Relaxed surfaces of As2SnGe17 (R3m)

Miller indices refer to the conventional cell with roughly a = 4.0 Å, c = 102.1 Å. A slab's termination, or an adsorbate's site, needn't be the most stable one. Unless it was free, the lattice is the bulk crystal's, which may come from another functional.

A (11-26) slab (12 As, 102 Ge and 6 Sn atoms), relaxed in r2SCAN+rVV10 with the first 46 atoms held:
120
Lattice="6.9128 0 0 2.3043 33.8942 0 0 0 25.8959" pbc="T T F"
Ge 1.152 13.191 10.733
Ge 5.761 14.003 10.829
As 4.609 30.681 10.797
Ge 5.761 16.435 11.118
As 2.304 33.263 11.103
Sn 4.609 0.592 11.248
Ge 3.456 17.248 11.214
Ge 3.456 19.68 11.502
Ge 4.609 3.215 11.559
Ge 8.065 20.493 11.599
Ge 2.304 4.03 11.656
Ge 2.304 6.465 11.945
Ge 8.065 22.925 11.887
Ge 6.913 7.278 12.041
Ge 5.761 23.738 11.983
Ge 6.913 9.711 12.33
Ge 5.761 26.173 12.272
Ge 4.609 10.524 12.426
Ge 3.456 26.98 12.368
Ge 4.609 12.956 12.714
Ge 3.456 29.41 12.656
Ge 2.304 13.769 12.811
As 8.065 30.446 12.779
Ge 2.304 16.2 13.099
As 5.761 33.028 13.085
Sn 1.152 0.357 13.23
Ge 6.913 17.013 13.196
Ge 1.152 2.98 13.541
Ge 6.913 19.445 13.484
Ge 5.761 3.795 13.638
Ge 4.609 20.258 13.58
Ge 5.761 6.23 13.926
Ge 4.609 22.69 13.869
Ge 3.456 7.043 14.023
Ge 2.304 23.503 13.965
Ge 3.456 9.476 14.311
Ge 2.304 25.938 14.254
Ge 6.913 26.745 14.35
Ge 1.152 10.289 14.408
Ge 6.913 29.175 14.638
Ge 1.152 12.721 14.696
Ge 5.761 13.534 14.793
As 4.609 30.211 14.761
Ge 5.761 15.965 15.081
As 2.304 32.793 15.067
Ge 3.456 16.778 15.177
Ge 4.915 3.79 7.211
Ge 5.67 15.975 7.228
Ge 3.815 20.155 7.187
As 9.01 32.949 7.526
Ge 5.583 24.062 7.603
Sn 4.953 1.02 7.667
Ge 6.654 7.635 7.727
Ge 3.96 17.681 7.752
Ge 1.55 20.888 7.997
Ge 3.297 27.31 7.958
Ge 2.714 4.53 8.12
Ge 4.525 11.143 8.056
Ge 2.04 6.817 8.323
Ge 7.769 23.154 8.345
Ge 4.846 13.734 8.529
As 8.105 30.643 8.583
Ge 6.541 9.906 8.746
Ge 5.447 26.297 8.671
Ge 2.194 16.728 9.116
Ge 6.724 17.372 9.113
As 5.702 33.436 9.123
Sn 1.074 0.742 9.194
Ge 3.257 29.449 9.182
Ge 2.645 14.374 9.254
Ge 1.098 3.417 9.545
Ge 6.844 19.829 9.494
Ge 4.534 20.735 9.549
Ge 5.672 4.242 9.591
Ge 4.695 23.201 9.827
Ge 5.812 6.71 9.908
Ge 2.365 24.038 10.014
Ge 3.523 7.599 10.072
Ge 3.605 10.075 10.219
Ge 2.37 26.527 10.21
Ge 6.933 27.245 10.346
Ge 1.219 10.743 10.404
Ge 6.94 29.716 10.682
Sn 6.794 33.879 15.371
Ge 3.378 19.219 15.502
Ge 4.602 2.701 15.564
Ge 2.262 3.477 15.686
Ge 7.917 19.949 15.696
Ge 2.258 5.934 15.893
Ge 8.057 22.424 15.899
Ge 5.764 23.307 15.988
Ge 6.851 6.76 16.069
Ge 5.806 25.788 16.299
Ge 6.989 9.225 16.355
Ge 4.688 10.138 16.413
Ge 3.445 26.409 16.388
Ge 3.452 28.903 16.455
As 8.151 30.013 16.639
Ge 1.967 15.585 16.651
Ge 4.804 12.593 16.796
Ge 2.419 13.232 16.794
Sn 1.45 0.092 16.897
Ge 4.986 20.063 17.132
Ge 6.139 3.623 17.22
Ge 6.681 16.229 17.378
Ge 2.705 23.396 17.517
Ge 3.735 6.753 17.616
As 5.73 32.403 17.601
Ge 6.986 18.828 17.842
Ge 1.397 2.62 17.907
Ge 3.053 9.047 17.856
Ge 6.714 28.461 17.852
Ge 4.866 22.348 18.131
Ge 7.57 12.274 18.16
As 4.873 30.027 18.179
Ge 5.98 5.873 18.277
Ge 2.394 25.611 18.505
Ge 6.775 26.118 18.606
Ge 0.817 9.792 18.714
Ge 5.86 13.986 18.681

A (1 1 -2 15) slab (12 As, 102 Ge and 6 Sn atoms), relaxed in r2SCAN+rVV10 with the first 43 atoms held:
120
Lattice="6.9128 0 0 -1.1521 35.1062 0 0 0 25.2322" pbc="T T F"
Ge 3.456 4.645 10.439
Sn 3.456 32.728 10.439
Ge 1.152 20.659 11.024
Ge 0 27.487 10.967
Ge 3.456 6.993 11.135
Ge 2.304 13.826 11.079
Ge 4.609 0.155 11.19
Ge 0 14.611 11.312
Ge 5.761 21.444 11.256
As 4.609 28.487 11.263
Ge 2.304 0.942 11.423
Ge 1.152 7.778 11.368
Ge 0 16.959 12.008
Ge 5.761 23.795 11.953
As 2.304 30.98 12.002
Ge 2.304 3.293 12.12
Ge 1.152 10.126 12.064
Ge 4.609 17.744 12.241
Ge 3.456 24.574 12.184
Ge 5.761 10.911 12.297
Ge 0 4.078 12.352
Sn 0 32.161 12.352
Ge 4.609 20.092 12.937
Ge 3.456 26.92 12.88
Ge 0 6.426 13.049
Ge 5.761 13.259 12.993
Ge 0 34.694 13.103
Ge 3.456 14.044 13.225
Ge 2.304 20.877 13.17
As 1.152 27.92 13.176
Ge 5.761 0.375 13.336
Ge 4.609 7.211 13.281
Ge 3.456 16.392 13.921
Ge 2.304 23.228 13.867
As 5.761 30.413 13.915
Ge 5.761 2.725 14.033
Ge 4.609 9.559 13.977
Ge 0 24.007 14.098
Ge 2.304 10.344 14.21
Ge 1.152 17.177 14.154
Ge 3.456 3.51 14.266
Sn 3.456 31.594 14.265
Ge 0 26.353 14.793
Ge 1.177 20.969 7.116
Ge 0.517 26.801 7.08
Ge 2.267 14.042 7.159
Ge 3.398 7.359 7.274
Ge 4.497 0.797 7.376
As 5.833 28.685 7.667
Ge 0.524 15.696 7.897
Ge -0.604 22.504 7.878
Ge 3.329 25.481 7.946
Ge 2.798 2.537 8.003
Ge 1.652 9.023 7.97
Ge 0.275 18.342 7.976
As 2.622 33.434 7.961
Ge 6.701 5.299 8.15
Ge 5.894 24.976 8.091
Ge 1.269 11.605 8.155
Ge 2.284 5.034 8.264
Ge 5.728 12.019 8.29
Ge 4.906 18.832 8.725
Sn 0.256 33.803 8.85
As 1.02 28.493 8.977
Ge 5.737 14.361 9.111
Ge 4.568 21.226 9.063
Ge 4.246 27.466 9.063
Ge 1.06 1.251 9.242
Ge -0.026 7.594 9.17
Ge 3.353 15.069 9.258
Ge 2.182 21.981 9.258
Ge 4.509 8.334 9.37
Ge 5.557 1.669 9.505
As -1.016 31.753 9.907
Ge 3.413 17.434 10.038
Ge 2.356 24.382 9.973
Ge 5.801 4.05 10.134
Ge 4.617 10.722 10.077
Ge 1.13 18.322 10.33
Ge 0.024 25.099 10.316
Ge 2.302 11.48 10.401
Ge 2.305 12.693 14.885
Ge 1.178 19.515 14.856
Ge 3.489 5.851 14.957
As 4.515 27.23 15.14
Ge 3.5 34.177 15.076
Ge 1.22 6.779 15.239
Ge -0.01 13.45 15.214
Ge 5.743 20.133 15.157
Ge 1.148 34.917 15.301
Ge 5.982 22.517 15.79
Ge 0.101 15.839 15.923
Ge 1.257 9.129 16.038
Ge 2.45 2.219 16.053
Ge 4.634 16.582 16.122
Ge 3.579 23.002 16.059
Ge 3.196 25.392 16.138
As 2.287 30.012 16.077
Ge 0.083 3.033 16.194
Ge 5.787 9.835 16.174
Sn -0.332 31.296 16.302
Ge 6.628 5.409 16.531
Ge 5.811 12.168 17.026
Ge 2.346 19.17 17.033
As 1.042 25.896 17.007
Ge 3.352 12.573 17.124
Ge 4.836 18.879 17.134
Ge 0.191 33.739 17.242
Ge 4.351 5.866 17.308
Ge 2.955 15.153 17.322
Ge 1.833 21.697 17.286
Ge 4.592 34.45 17.325
Ge 5.284 1.819 17.428
Ge 4.088 8.504 17.387
As 4.035 30.667 17.706
Ge 0.191 23.488 17.846
Ge 1.215 16.825 18.016
Ge 2.344 10.154 18.134
Ge 3.465 3.292 18.178
Sn 2.808 32.885 18.696

A (1 1 -2 15) slab (12 As, 102 Ge and 6 Sn atoms), relaxed in r2SCAN+rVV10 with the first 43 atoms held:
120
Lattice="6.9128 0 0 -1.1521 35.1062 0 0 0 25.2322" pbc="T T F"
Ge 3.456 4.645 10.439
Sn 3.456 32.728 10.439
Ge 1.152 20.659 11.024
Ge 0 27.487 10.967
Ge 3.456 6.993 11.135
Ge 2.304 13.826 11.079
Ge 4.609 0.155 11.19
Ge 0 14.611 11.312
Ge 5.761 21.444 11.256
As 4.609 28.487 11.263
Ge 2.304 0.942 11.423
Ge 1.152 7.778 11.368
Ge 0 16.959 12.008
Ge 5.761 23.795 11.953
As 2.304 30.98 12.002
Ge 2.304 3.293 12.12
Ge 1.152 10.126 12.064
Ge 4.609 17.744 12.241
Ge 3.456 24.574 12.184
Ge 5.761 10.911 12.297
Ge 0 4.078 12.352
Sn 0 32.161 12.352
Ge 4.609 20.092 12.937
Ge 3.456 26.92 12.88
Ge 0 6.426 13.049
Ge 5.761 13.259 12.993
Ge 0 34.694 13.103
Ge 3.456 14.044 13.225
Ge 2.304 20.877 13.17
As 1.152 27.92 13.176
Ge 5.761 0.375 13.336
Ge 4.609 7.211 13.281
Ge 3.456 16.392 13.921
Ge 2.304 23.228 13.867
As 5.761 30.413 13.915
Ge 5.761 2.725 14.033
Ge 4.609 9.559 13.977
Ge 0 24.007 14.098
Ge 2.304 10.344 14.21
Ge 1.152 17.177 14.154
Ge 3.456 3.51 14.266
Sn 3.456 31.594 14.265
Ge 0 26.353 14.793
Ge 2.279 14.14 7.133
Ge 1.185 20.994 7.106
Ge 0.513 26.803 7.078
Ge 3.419 7.27 7.24
Ge 4.507 0.768 7.367
As 5.828 28.68 7.67
Ge 0.525 15.754 7.857
Ge -0.606 22.509 7.873
Ge 3.326 25.479 7.945
Ge 2.801 2.493 7.988
Ge 1.648 8.885 7.961
Ge 1.404 11.529 8.025
Ge 0.254 18.378 7.974
As 2.618 33.417 7.959
Ge 6.692 5.251 8.125
Ge 5.89 24.978 8.088
Ge 2.282 4.987 8.265
Ge 6.04 12.041 8.747
Ge 4.875 18.847 8.689
Sn 0.25 33.786 8.846
As 1.016 28.499 8.977
Ge 5.737 14.443 9.099
Ge 4.567 21.234 9.065
Ge 4.238 27.464 9.068
Ge 1.056 1.234 9.24
Ge -0.033 7.529 9.18
Ge 4.52 8.273 9.339
Ge 3.335 15.094 9.263
Ge 2.183 21.986 9.258
Ge 5.554 1.661 9.502
As -1.02 31.742 9.91
Ge 3.418 17.457 10.041
Ge 2.354 24.385 9.975
Ge 5.8 4.038 10.135
Ge 4.564 10.644 10.101
Ge 1.124 18.318 10.321
Ge 0.023 25.101 10.314
Ge 2.269 11.498 10.375
Ge 2.295 12.698 14.888
Ge 1.173 19.515 14.851
Ge 3.483 5.852 14.956
As 4.514 27.232 15.139
Ge 3.5 34.176 15.077
Ge 1.215 6.781 15.231
Ge -0.035 13.413 15.216
Ge 5.74 20.133 15.157
Ge 1.149 34.919 15.3
Ge 5.978 22.516 15.787
Ge 0.101 15.812 15.904
Ge 1.236 9.132 16.027
Ge 2.447 2.221 16.054
Ge 4.637 16.572 16.121
Ge 3.579 23.006 16.061
Ge 3.191 25.395 16.133
As 2.285 30.01 16.073
Ge 0.079 3.031 16.194
Ge 5.774 9.873 16.167
Sn -0.333 31.295 16.302
Ge 6.613 5.408 16.513
Ge 2.342 19.168 17.025
As 1.04 25.897 17.009
Ge 3.439 12.549 17.072
Ge 4.829 18.874 17.125
Ge 5.931 12.174 17.171
Ge 0.185 33.739 17.238
Ge 4.346 5.88 17.304
Ge 2.973 15.106 17.309
Ge 1.832 21.699 17.283
Ge 4.587 34.459 17.327
Ge 5.273 1.828 17.433
Ge 4.071 8.527 17.367
As 4.031 30.668 17.701
Ge 0.19 23.489 17.842
Ge 1.237 16.789 17.985
Ge 2.343 10.198 18.099
Ge 3.459 3.312 18.174
Sn 2.802 32.887 18.69

A (11-23) slab (12 As, 102 Ge and 6 Sn atoms), relaxed in r2SCAN+rVV10 with the first 44 atoms held:
120
Lattice="6.9128 0 0 -1.1521 33.7175 0 0 0 26.0784" pbc="T T F"
Ge 3.456 29.682 10.909
As 1.152 30.723 10.97
As 5.761 33.319 11.124
Sn 4.609 0.831 11.197
Ge 4.609 3.468 11.353
Ge 2.304 4.288 11.402
Ge 2.304 6.735 11.547
Ge 0 7.553 11.596
Ge 0 9.998 11.74
Ge 4.609 10.815 11.789
Ge 4.609 13.26 11.934
Ge 2.304 14.077 11.982
Ge 2.304 16.521 12.127
Ge 0 17.338 12.176
Ge 0 19.783 12.321
Ge 4.609 20.6 12.369
Ge 4.609 23.046 12.514
Ge 2.304 23.863 12.563
Ge 2.304 26.31 12.708
Ge 0 27.122 12.756
Ge 0 29.564 12.901
As 4.609 30.605 12.962
As 2.304 33.201 13.116
Sn 1.152 0.713 13.189
Ge 1.152 3.35 13.345
Ge 5.761 4.169 13.394
Ge 5.761 6.617 13.539
Ge 3.456 7.434 13.588
Ge 3.456 9.88 13.733
Ge 1.152 10.697 13.781
Ge 1.152 13.142 13.926
Ge 5.761 13.959 13.974
Ge 5.761 16.403 14.119
Ge 3.456 17.22 14.168
Ge 3.456 19.665 14.313
Ge 1.152 20.482 14.361
Ge 1.152 22.927 14.506
Ge 5.761 23.745 14.555
Ge 5.761 26.192 14.7
Ge 3.456 27.003 14.748
Ge 3.456 29.446 14.893
As 1.152 30.487 14.954
As 5.761 33.083 15.108
Sn 4.609 0.595 15.181
Ge 4.871 3.763 6.969
Ge 2.538 7.043 7.241
Ge 0.218 10.317 7.448
Sn 4.912 1.084 7.616
Ge 4.826 13.608 7.647
As 5.546 32.911 7.56
Ge 2.723 4.642 7.837
Ge 2.531 16.894 7.824
Ge 0.219 20.15 7.989
Ge 0.403 7.936 8.087
Ge 4.874 23.426 8.148
Ge 5.004 11.229 8.289
Ge -0.237 27.236 8.33
Ge 2.689 14.513 8.466
Ge 0.381 17.78 8.644
Ge 4.995 21.049 8.83
As 4.616 30.603 8.8
Ge 2.686 24.147 9.04
Ge 2.025 26.424 8.998
As 2.243 33.366 9.132
Sn 1.103 0.895 9.165
Ge 1.127 3.572 9.312
Ge 5.69 4.333 9.313
Ge 5.743 6.804 9.537
Ge 3.419 7.626 9.539
Ge -0.26 29.431 9.451
Ge 3.441 10.082 9.737
Ge 1.117 10.903 9.733
Ge 1.139 13.357 9.926
Ge 5.731 14.182 9.936
Ge 5.75 16.636 10.119
Ge 3.427 17.441 10.126
Ge 3.45 19.898 10.308
Ge 1.102 20.643 10.303
Ge 1.095 23.096 10.536
Ge 5.693 23.964 10.488
Ge 5.866 26.459 10.628
Ge 3.518 27.226 10.738
Ge 4.637 3.316 15.419
Ge 2.264 3.957 15.445
Ge 2.346 6.455 15.569
Ge 0.016 7.25 15.634
Ge -0.016 9.706 15.726
Ge 4.61 10.577 15.794
Ge 4.58 13.025 15.958
Ge 2.253 13.819 16.026
Ge 2.291 16.29 16.132
Ge -0.031 17.091 16.211
Ge -0.012 19.555 16.33
Ge 4.551 20.289 16.423
Ge 4.546 22.756 16.48
Ge 2.238 23.614 16.621
Sn 1.483 0.736 16.837
Ge 2.387 26.106 16.766
Ge 0.05 26.904 16.756
Ge 0.011 29.369 16.759
As 4.698 30.448 16.82
Ge 5.408 5.965 17.069
Ge 3.243 9.257 17.319
Ge 1.381 10.745 17.407
As 2.342 32.952 17.545
Ge 6.125 14.008 17.553
Ge 1.39 3.275 17.68
Ge 5.746 3.631 17.651
Ge 3.812 17.274 17.739
Ge 3.241 6.841 17.912
Ge 1.517 20.553 17.935
Ge -0.809 23.681 18.089
Ge 3.232 29.05 18.128
Ge 1.375 13.059 18.291
Ge 5.973 16.307 18.439
Ge 5.442 25.943 18.394
As 1.432 30.655 18.368
Ge 3.652 19.551 18.668
Ge 1.384 22.844 18.878
Ge 3.174 26.752 19.094

A (01-12) slab (12 As, 102 Ge and 6 Sn atoms), relaxed in r2SCAN+rVV10 with the first 44 atoms held:
120
Lattice="7.9822 0 0 0 33.7372 0 0 0 24.625" pbc="T T F"
Ge 0 13.331 10.373
Ge 3.991 13.331 10.373
As 1.996 33.339 10.588
As 5.987 33.339 10.588
Ge 0 20.667 10.876
Ge 3.991 20.667 10.876
Ge 0 23.111 11.043
Ge 3.991 23.111 11.043
Ge 1.996 7.548 11.132
Ge 5.987 7.548 11.132
Ge 1.996 9.992 11.3
Ge 5.987 9.992 11.3
As 0 30.666 11.56
As 3.991 30.666 11.56
Ge 1.996 17.328 11.802
Ge 5.987 17.328 11.802
Ge 1.996 19.772 11.969
Ge 5.987 19.772 11.969
Ge 0 4.206 12.058
Ge 3.991 4.206 12.058
Ge 0 6.653 12.226
Ge 3.991 6.653 12.226
Ge 1.996 27.106 12.471
Ge 5.987 27.106 12.471
Ge 1.996 29.547 12.638
Ge 5.987 29.547 12.638
Ge 0 13.99 12.728
Ge 3.991 13.99 12.728
Ge 0 16.433 12.895
Ge 3.991 16.433 12.895
Sn 1.996 0.673 12.971
Sn 5.987 0.673 12.971
Ge 1.996 3.309 13.152
Ge 5.987 3.309 13.152
Ge 0 23.77 13.398
Ge 3.991 23.77 13.398
Ge 0 26.216 13.565
Ge 3.991 26.216 13.565
Ge 1.996 10.651 13.654
Ge 5.987 10.651 13.654
Ge 1.996 13.095 13.822
Ge 5.987 13.095 13.822
As 0 33.103 14.037
As 3.991 33.103 14.037
Ge 2.643 23.631 7.448
Ge 5.314 23.584 7.463
As 0.011 32.535 7.579
Ge 4.648 10.357 7.761
Ge 7.314 10.391 7.752
Ge 0.04 17.554 7.866
As 1.702 30.667 7.907
As 6.278 30.686 7.92
Ge 5.948 21.327 7.988
Ge 2.01 21.375 7.982
Ge 6.016 4.194 8.211
Ge 1.972 4.352 8.192
Ge 4.087 8.071 8.301
Ge 7.896 8.112 8.287
Ge 3.961 19.972 8.444
Ge 0.006 20.025 8.49
Ge 7.97 27.202 8.577
Ge 1.985 6.825 8.745
Ge 6.007 6.615 8.764
Ge 3.877 17.578 8.843
Ge 1.983 14.053 9.013
Ge 3.982 30.201 9.113
Ge 6.13 16.81 9.337
Ge 7.981 29.555 9.332
Sn 0.006 0.863 9.427
Ge 1.768 16.52 9.41
Ge 3.987 27.737 9.547
Ge 0.019 3.642 9.588
Ge 3.983 3.802 9.569
Ge 5.988 14.403 9.632
Ge 2.032 23.988 9.891
Ge 5.948 23.984 9.885
Sn 3.985 1.166 9.985
Ge 4.021 10.843 10.146
Ge 7.951 10.839 10.15
Ge 1.876 26.522 10.054
Ge 6.086 26.511 10.067
Ge 2.162 20.461 14.383
Ge 5.847 20.493 14.375
Ge 1.976 22.948 14.572
Ge 6.006 22.972 14.571
Ge 3.994 7.318 14.651
Ge 7.979 7.315 14.655
Ge 0.016 9.84 14.864
Ge 3.975 9.846 14.865
Ge 0.003 19.496 14.949
As 5.924 30.357 14.946
As 1.991 30.251 15.129
Ge 7.824 17.08 15.325
Ge 4.21 17.243 15.281
Ge 1.996 6.121 15.375
Ge 5.987 6.098 15.362
Ge 5.99 3.658 15.649
Ge 2.008 3.659 15.652
Ge 2.07 16.266 15.846
Ge 4.023 19.674 15.856
Ge 3.966 26.926 15.936
Ge 7.972 27.101 15.913
Ge 5.99 13.805 16.204
Ge 2.004 13.875 16.23
Sn 0.375 0.54 16.328
Sn 3.635 0.54 16.328
Ge 1.899 25.66 16.441
Ge 6.045 25.686 16.427
Ge 4.061 29.458 16.43
Ge 7.85 29.58 16.368
Ge 0.039 12.508 16.716
Ge 3.964 12.5 16.717
Ge 5.961 16.268 16.809
As 2.012 32.275 16.946
Ge 1.36 23.373 16.988
Ge 6.664 23.412 16.962
Ge 0.011 3.122 17.091
Ge 3.997 3.123 17.099
Ge 3.329 10.246 17.273
Ge 0.67 10.252 17.268

A (11-29) slab (12 As, 102 Ge and 6 Sn atoms), relaxed in r2SCAN+rVV10 with the first 44 atoms held:
120
Lattice="6.9128 0 0 -1.1521 34.1867 0 0 0 25.9249" pbc="T T F"
Ge 3.456 17.997 10.926
As 4.609 29.02 10.86
Ge 1.152 18.803 11.069
Ge 0 7.997 11.174
Ge 4.609 8.803 11.318
As 2.304 31.58 11.315
Ge 1.152 21.215 11.498
Sn 0 32.793 11.531
Ge 5.761 22.021 11.642
Ge 4.609 11.214 11.746
Ge 2.304 12.02 11.89
Ge 1.152 1.207 11.993
Ge 5.761 2.015 12.137
Ge 5.761 24.435 12.071
Ge 3.456 25.235 12.213
Ge 2.304 14.431 12.319
Ge 0 15.237 12.462
Ge 5.761 4.43 12.567
Ge 3.456 27.644 12.642
Ge 3.456 5.236 12.71
As 1.152 28.671 12.825
Ge 0 17.648 12.891
Ge 4.609 18.454 13.034
Ge 3.456 7.647 13.139
Ge 1.152 8.453 13.282
As 5.761 31.231 13.28
Ge 4.609 20.865 13.463
Sn 3.456 32.444 13.496
Ge 2.304 21.671 13.606
Ge 1.152 10.865 13.711
Ge 5.761 11.67 13.854
Ge 4.609 0.858 13.958
Ge 2.304 24.085 14.036
Ge 2.304 1.666 14.102
Ge 0 24.886 14.178
Ge 5.761 14.081 14.283
Ge 3.456 14.887 14.427
Ge 2.304 4.08 14.531
Ge 0 27.295 14.607
Ge 0 4.886 14.675
As 4.609 28.321 14.789
Ge 3.456 17.298 14.855
Ge 1.152 18.104 14.999
Ge 0 7.298 15.104
As 2.365 32.946 7.198
Ge -0.171 7.792 7.318
Ge 2.09 19.217 7.321
Ge 5.727 22.416 7.323
Ge 4.85 11.876 7.53
Ge 1.437 2.573 7.753
Ge 1.024 21.336 7.946
Ge 3.34 25.706 7.908
Ge 4.978 9.387 7.971
Sn 0.266 34.104 8.038
Ge 2.604 15.225 8.066
Ge 3.117 5.879 8.443
Ge 2.706 12.734 8.429
Ge 5.591 5.696 8.549
Ge 5.519 24.592 8.482
Ge 6.129 3.291 8.586
Ge 0.02 18.464 8.849
Ge 0.396 15.994 8.893
Ge 4.363 19.186 8.943
Ge 0.994 9.065 9.239
As 1.325 29.211 9.155
As 5.826 32.148 9.21
Ge 3.294 8.194 9.262
Ge 3.229 27.769 9.285
Ge 4.661 21.594 9.501
Sn 3.458 33.28 9.498
Ge 1.081 11.491 9.747
Ge 2.352 22.392 9.683
Ge 5.701 12.376 9.858
Ge 4.663 1.754 9.969
Ge 2.296 2.428 10.144
Ge 2.328 24.835 10.066
Ge 0.005 25.56 10.227
Ge 5.732 14.795 10.323
Ge 3.398 15.595 10.448
Ge 2.338 4.869 10.557
Ge -0.023 5.547 10.731
Ge -0.027 27.968 10.749
Ge 4.623 8.173 15.276
As 2.318 30.864 15.361
Ge 1.212 20.515 15.483
Ge 5.778 21.308 15.609
Sn -0.116 31.921 15.609
Ge 4.532 10.575 15.73
Ge 1.077 0.444 15.944
Ge 2.159 11.215 15.937
Ge 5.823 23.755 16.08
Ge 5.692 1.343 16.164
Ge 2.229 13.664 16.228
Ge 3.484 24.527 16.181
Ge -0.036 14.568 16.403
Ge 3.466 26.982 16.455
Ge 5.978 3.793 16.622
Ge 3.609 4.555 16.624
Ge 3.131 6.918 16.697
As 1.248 28.072 16.652
Ge 0.279 16.941 17.001
Ge 4.215 20.073 17.019
Ge 4.616 17.624 17.073
Sn 3.726 32.08 17.186
Ge 0.902 7.455 17.437
Ge 6.044 11.402 17.448
Ge 1.905 23.272 17.53
Ge 2.526 1.212 17.734
Ge -0.208 26.539 17.787
As 5.724 30.458 17.757
Ge 3.617 14.701 17.93
Ge 2.02 20.811 17.885
Ge 1.862 3.534 17.977
Ge 1.157 10.085 18.012
As 4.855 28.041 18.249
Ge 4.818 0.366 18.349
Ge 5.845 13.645 18.53
Ge -0.23 24.138 18.453
Ge 0.052 5.124 18.61
Ge 2.6 16.843 18.613

A (11-29) slab (12 As, 102 Ge and 6 Sn atoms), relaxed in r2SCAN+rVV10 with the first 44 atoms held:
120
Lattice="6.9128 0 0 -1.1521 34.1867 0 0 0 25.9249" pbc="T T F"
Ge 3.456 17.997 10.926
As 4.609 29.02 10.86
Ge 1.152 18.803 11.069
Ge 0 7.997 11.174
Ge 4.609 8.803 11.318
As 2.304 31.58 11.315
Ge 1.152 21.215 11.498
Sn 0 32.793 11.531
Ge 5.761 22.021 11.642
Ge 4.609 11.214 11.746
Ge 2.304 12.02 11.89
Ge 1.152 1.207 11.993
Ge 5.761 2.015 12.137
Ge 5.761 24.435 12.071
Ge 3.456 25.235 12.213
Ge 2.304 14.431 12.319
Ge 0 15.237 12.462
Ge 5.761 4.43 12.567
Ge 3.456 27.644 12.642
Ge 3.456 5.236 12.71
As 1.152 28.671 12.825
Ge 0 17.648 12.891
Ge 4.609 18.454 13.034
Ge 3.456 7.647 13.139
Ge 1.152 8.453 13.282
As 5.761 31.231 13.28
Ge 4.609 20.865 13.463
Sn 3.456 32.444 13.496
Ge 2.304 21.671 13.606
Ge 1.152 10.865 13.711
Ge 5.761 11.67 13.854
Ge 4.609 0.858 13.958
Ge 2.304 24.085 14.036
Ge 2.304 1.666 14.102
Ge 0 24.886 14.178
Ge 5.761 14.081 14.283
Ge 3.456 14.887 14.427
Ge 2.304 4.08 14.531
Ge 0 27.295 14.607
Ge 0 4.886 14.675
As 4.609 28.321 14.789
Ge 3.456 17.298 14.855
Ge 1.152 18.104 14.999
Ge 0 7.298 15.104
As 2.331 32.867 7.24
Ge -0.177 7.8 7.321
Ge 2.093 19.215 7.322
Ge 5.729 22.412 7.323
Ge 4.85 11.883 7.531
Ge 1.445 2.573 7.756
Ge 1.027 21.335 7.945
Ge 3.345 25.703 7.907
Ge 4.974 9.397 7.975
Ge 2.604 15.228 8.063
Sn 0.261 34.104 8.052
Ge 3.117 5.881 8.441
Ge 2.705 12.74 8.427
Ge 5.591 5.697 8.547
Ge 5.523 24.587 8.482
Ge 6.134 3.296 8.584
Ge 0.02 18.464 8.85
Ge 0.398 15.995 8.895
Ge 4.364 19.185 8.943
As 1.305 29.175 9.109
Ge 0.99 9.067 9.238
As 5.821 32.144 9.208
Ge 3.292 8.198 9.261
Ge 3.231 27.764 9.281
Ge 4.662 21.593 9.502
Sn 3.46 33.283 9.51
Ge 1.083 11.494 9.747
Ge 2.352 22.392 9.684
Ge 5.701 12.376 9.86
Ge 4.666 1.759 9.967
Ge 2.3 2.43 10.149
Ge 2.329 24.835 10.066
Ge 0.006 25.559 10.229
Ge 5.734 14.797 10.324
Ge 3.398 15.594 10.447
Ge 2.34 4.871 10.556
Ge -0.023 5.546 10.731
Ge -0.024 27.968 10.746
Ge 4.622 8.172 15.275
As 2.313 30.873 15.364
Ge 1.212 20.515 15.482
Ge 5.779 21.307 15.609
Sn -0.127 31.924 15.615
Ge 4.532 10.574 15.73
Ge 1.08 0.449 15.944
Ge 2.158 11.214 15.937
Ge 5.821 23.752 16.076
Ge 5.695 1.346 16.163
Ge 2.229 13.663 16.227
Ge 3.485 24.526 16.18
Ge -0.035 14.568 16.402
Ge 3.466 26.98 16.454
Ge 5.974 3.795 16.62
Ge 3.608 4.555 16.622
Ge 3.127 6.918 16.693
As 1.249 28.071 16.651
Ge 0.28 16.941 17
Ge 4.219 20.07 17.021
Ge 4.619 17.623 17.074
Sn 3.738 32.076 17.186
Ge 0.899 7.453 17.438
Ge 6.046 11.4 17.447
Ge 1.912 23.268 17.532
Ge 2.539 1.213 17.726
Ge -0.204 26.533 17.785
As 5.726 30.439 17.76
Ge 3.619 14.696 17.93
Ge 2.021 20.806 17.885
Ge 1.872 3.529 17.983
Ge 1.159 10.082 18.013
Ge 4.826 0.365 18.348
As 4.857 28.03 18.253
Ge -0.228 24.132 18.447
Ge 5.848 13.643 18.529
Ge 0.053 5.114 18.61
Ge 2.603 16.84 18.612
